Relaxed surfaces of Ca9Sn3N2 (P-3m1)

Miller indices refer to the conventional cell with roughly a = 7.0 Å, c = 8.6 Å. A slab's termination, or an adsorbate's site, needn't be the most stable one. Unless it was free, the lattice is the bulk crystal's, which may come from another functional.

A (0001) slab (9 Ca, 2 N and 3 Sn atoms), relaxed in RPBE:
14
Lattice="7.0918 0 0 -3.5459 6.1417 0 0 0 20.9325" pbc="T T F"
Sn 0 4.094 7.561
Ca 1.824 1.053 7.725
Ca 5.268 1.053 7.725
Ca 3.546 4.036 7.725
N 3.546 2.047 8.886
Sn 0 0 10.466
Ca 3.546 0 10.466
Ca -1.773 3.071 10.466
Ca 1.773 3.071 10.466
N 0 4.094 12.047
Ca 0 2.106 13.208
Ca -1.722 5.089 13.208
Ca 1.722 5.089 13.208
Sn 3.546 2.047 13.372

A (0001) slab with N added as an adsorbate (9 Ca, 3 N and 3 Sn atoms), relaxed in RPBE with the first 9 atoms held:
15
Lattice="7.0918 0 0 -3.5459 6.1417 0 0 0 20.9325" pbc="T T F"
Sn 0 4.094 6.311
Ca 1.824 1.053 6.475
Ca 5.268 1.053 6.475
Ca 3.546 4.036 6.475
N 3.546 2.047 7.636
Sn 0 0 9.216
Ca 3.546 0 9.216
Ca -1.773 3.071 9.216
Ca 1.773 3.071 9.216
N 0 4.094 10.483
Sn 3.546 2.047 11.951
Ca 0 2.215 12.139
Ca -1.626 5.032 12.14
Ca 1.626 5.032 12.14
N 0 4.093 13.232

A (0001) slab (18 Ca, 4 N and 6 Sn atoms, net moment 1 μB), relaxed in r2SCAN:
28
Lattice="6.966 0 0 -3.483 6.0327 0 0 0 29.3857" pbc="T T F"
Sn 0 4.022 7.56
Ca 1.787 1.032 7.733
Ca 5.179 1.032 7.733
Ca 3.483 3.969 7.733
N 3.483 2.011 8.878
Sn 0 0 10.382
Ca -1.729 3.024 10.431
Ca 1.729 3.024 10.431
Ca 0 6.018 10.431
N 0 4.022 11.85
Ca 0 2.115 13.17
Ca -1.652 4.975 13.17
Ca 1.652 4.975 13.17
Sn 3.483 2.011 13.294
Sn 0 4.022 16.091
Ca 1.831 1.057 16.216
Ca 5.135 1.057 16.216
Ca 3.483 3.918 16.216
N 3.483 2.011 17.536
Sn 0 0 19.004
Ca 3.483 0.015 18.955
Ca 1.754 3.009 18.955
Ca 5.212 3.009 18.955
N 0 4.022 20.507
Ca 0 2.063 21.653
Ca -1.696 5.001 21.653
Ca 1.696 5.001 21.653
Sn 3.483 2.011 21.826

A (10-10) slab (36 Ca, 8 N and 12 Sn atoms, net moment 4.4 μB), relaxed in r2SCAN:
56
Lattice="6.966 0 0 0 17.1237 0 0 0 27.0854" pbc="T T F"
Sn 0 0.484 7.693
Ca 3.483 16.989 7.793
Ca 1.836 2.882 8.661
Ca 5.13 2.882 8.661
Ca 1.889 11.562 8.91
Ca 5.077 11.562 8.91
Ca 0 14.762 9.346
N 3.483 1.507 9.492
Sn 3.483 5.662 9.587
Ca 0 5.809 9.641
Sn 3.483 14.287 9.554
N 3.483 10.226 9.739
Ca 1.858 8.579 10.519
Ca 5.108 8.579 10.519
Ca 1.739 0.129 10.657
Ca 5.226 0.129 10.657
N 0 7.207 11.426
Ca 3.483 2.83 11.478
Sn 0 2.962 11.539
Sn 0 11.482 11.548
N 0 15.763 11.469
Ca 3.483 11.27 11.741
Ca 1.637 14.36 12.306
Ca 5.329 14.36 12.306
Ca 1.657 5.871 12.475
Ca 5.309 5.871 12.475
Sn 3.483 0.023 13.525
Ca 0 8.656 13.46
Sn 3.483 8.539 13.56
Ca 0 17.029 13.625
Ca 1.657 2.691 14.611
Ca 5.309 2.691 14.611
Ca 1.637 11.326 14.78
Ca 5.329 11.326 14.78
Ca 3.483 14.415 15.344
Sn 0 5.6 15.546
Sn 0 14.204 15.538
Ca 3.483 5.732 15.607
N 0 9.922 15.617
N 0 1.355 15.659
Ca 1.739 8.433 16.428
Ca 5.226 8.433 16.428
Ca 1.858 17.107 16.566
Ca 5.108 17.107 16.566
N 3.483 15.459 17.346
Ca 0 2.753 17.445
Sn 3.483 2.9 17.498
Sn 3.483 11.399 17.532
N 3.483 7.055 17.593
Ca 0 10.924 17.74
Ca 1.889 14.124 18.176
Ca 5.077 14.124 18.176
Ca 1.836 5.68 18.425
Ca 5.13 5.68 18.425
Ca 3.483 8.697 19.293
Sn 0 8.078 19.393

A (01-11) slab (27 Ca, 6 N and 9 Sn atoms, net moment 1.4 μB), relaxed in r2SCAN:
42
Lattice="6.966 0 0 -3.483 10.4737 0 0 0 29.8145" pbc="T T F"
Ca 2.141 1.624 7.95
Ca 3.442 9.562 8.248
Sn -0.114 9.12 8.438
N 0.242 1.138 9.154
Ca -1.719 6.376 9.322
Ca 1.676 6.391 9.352
Sn 3.448 3.638 9.976
Ca 0.027 3.408 10.098
Ca 5.154 0.767 10.278
N -0.027 5.776 10.74
Ca 1.499 0.469 10.915
Ca 0 7.966 11.638
Sn 3.437 8.13 11.568
Ca 5.175 5.215 12.428
Ca 1.7 5.195 12.507
Sn -0.02 2.267 13.301
Ca 3.471 2.446 13.257
N 3.47 4.62 14.09
Ca 1.89 9.856 14.103
Ca -1.784 9.795 14.271
Sn -0.011 6.949 14.907
Ca 3.455 6.949 14.907
Ca 5.181 4.104 15.543
Ca 1.89 4.043 15.711
N 3.47 9.279 15.724
Sn 3.463 1.158 16.513
Ca -0.012 0.98 16.557
Ca 1.7 8.704 17.308
Ca -1.791 8.684 17.387
Sn 3.437 5.768 18.246
Ca 0 5.933 18.176
Ca 4.982 2.956 18.9
N -0.027 8.123 19.074
Ca 1.671 2.658 19.537
Ca 3.51 0.018 19.716
Sn 3.448 10.26 19.838
Ca -1.719 7.523 20.493
Ca 1.676 7.508 20.463
N 3.725 2.287 20.661
Sn -0.114 4.779 21.376
Ca 3.442 4.337 21.566
Ca 5.624 1.802 21.864

A (01-12) slab (27 Ca, 6 N and 9 Sn atoms, net moment 0.3 μB), relaxed in r2SCAN:
42
Lattice="6.966 0 0 0 14.7946 0 0 0 25.4937" pbc="T T F"
Ca 1.815 7.405 7.844
Ca 5.128 7.4 7.842
Ca 2.142 2.544 7.936
Ca 6.894 0.242 9.077
N 6.951 7.418 9.126
N 0.243 2.497 9.245
Sn 3.471 9.79 9.248
Sn 3.465 5.07 9.261
Sn 3.387 0.014 9.421
Ca 0.004 4.892 9.387
Ca 6.954 9.721 9.439
Ca 5.222 2.479 10.572
Ca 5.039 12.342 10.991
Ca 1.844 12.356 11.02
Ca 1.538 2.408 11.075
Ca 1.732 7.371 11.141
Ca 5.206 7.379 11.142
Ca 3.513 5.02 12.733
Ca 3.46 9.84 12.747
Sn 6.947 9.84 12.747
N 3.461 12.319 12.691
Sn 6.903 14.776 12.691
Sn 6.903 4.903 12.803
N 3.461 7.361 12.802
Ca 3.513 14.659 12.761
Ca 1.538 2.477 14.418
Ca 1.732 12.308 14.353
Ca 5.206 12.3 14.352
Ca 1.844 7.323 14.473
Ca 5.039 7.338 14.502
Ca 5.222 2.405 14.922
Sn 3.387 4.871 16.073
Ca 6.954 9.958 16.055
Ca 0.004 14.787 16.107
N 0.243 2.388 16.248
Sn 3.471 9.889 16.245
Sn 3.465 14.61 16.232
Ca 6.894 4.643 16.417
N 6.951 12.261 16.368
Ca 2.142 2.34 17.557
Ca 1.815 12.274 17.65
Ca 5.128 12.279 17.652
